Relaxed structures: GaAs0.25Sb0.75/In0.875Al0.125As0.125P0.875 on InP(001)

Each layer is strained to the substrate's lattice, and an alloy is one quasirandom cell.

A superlattice of the two layers (Al3As9Ga24In21P21Sb18), relaxed in r2SCAN:
96
Lattice="8.3226 0 0 0 8.3226 0 0 0 35.7416" pbc="T T T"
Ga 0.021 4.149 0.704
Ga 0.102 0.022 0.771
Ga 4.051 0.049 0.808
Ga 4.137 4.112 0.762
As 2.056 0.029 2.286
Sb 6.258 0.042 2.257
Sb 6.265 4.121 2.272
Sb 2.054 4.158 2.314
Ga 2.074 6.358 3.734
Ga 1.992 1.994 3.797
Ga 6.243 6.249 3.772
Ga 6.348 2.074 3.882
As 0.025 2.059 5.309
Sb 4.152 2.066 5.301
Sb 0.006 6.26 5.333
Sb 4.152 6.264 5.331
Ga 8.321 0.113 6.811
Ga 0.014 4.046 6.785
Ga 4.168 0.027 6.893
Ga 4.15 4.141 6.866
Sb 2.065 0.055 8.41
Sb 6.262 0.059 8.419
Sb 2.064 4.102 8.413
Sb 6.26 4.108 8.414
Ga 2.069 6.242 9.878
Ga 6.258 6.257 9.905
Ga 2.081 2.075 10.075
Ga 6.24 2.068 10.095
As 0.013 2.058 11.462
As 4.145 2.057 11.468
Sb 0.018 6.262 11.454
Sb 4.147 6.259 11.458
Ga 4.158 4.047 12.896
Ga 0.003 4.064 12.865
Ga 0.075 0.095 12.965
Ga 4.077 0.11 12.992
As 2.056 0.075 14.443
Sb 2.063 4.124 14.441
Sb 6.26 4.106 14.442
Sb 6.257 0.046 14.483
Ga 2.077 6.354 15.839
Ga 1.986 2.008 15.999
Ga 6.238 6.221 15.967
Ga 6.355 2.093 16.096
As 0.031 2.084 17.5
Sb 4.148 2.072 17.475
Sb 0.039 6.23 17.471
Sb 4.115 6.239 17.472
In 8.306 0.078 19.168
In 0.056 4.071 19.229
In 4.183 0.007 19.264
In 4.108 4.136 19.282
P 6.269 0.011 20.679
P 6.247 4.148 20.67
As 2.057 0.116 20.771
P 2.08 4.04 20.826
In 6.246 6.248 22.132
Al 2.096 2.099 22.224
In 6.221 2.074 22.162
In 2.077 6.223 22.18
P 0.088 2.088 23.518
P 4.069 1.985 23.598
P 8.31 6.231 23.604
P 4.172 6.342 23.631
In 0.014 0.018 25.014
Al 4.146 0 24.981
In 0.011 4.139 25.029
In 4.149 4.163 24.988
P 6.125 8.32 26.348
P 6.227 4.163 26.445
P 2.198 8.308 26.377
P 2.095 4.171 26.477
In 2.147 2.055 27.876
In 6.175 2.06 27.855
In 2.104 6.264 27.922
In 6.215 6.26 27.9
As 8.313 2.067 29.348
P 4.171 2.086 29.399
P 4.16 6.232 29.421
P 8.321 6.247 29.37
In 4.18 0.009 30.857
In 4.157 4.145 30.897
In 0.004 4.185 30.892
In 8.302 8.288 30.884
P 6.231 8.309 32.344
As 2.089 0.091 32.423
P 2.081 4.067 32.401
P 6.241 4.18 32.367
Al 2.077 2.131 33.8
In 6.244 2.068 33.798
In 2.101 6.195 33.823
In 6.221 6.263 33.846
P 0.113 2.078 35.177
P 4.047 2.081 35.18
P 4.143 6.246 35.337
P 0.017 6.256 35.271
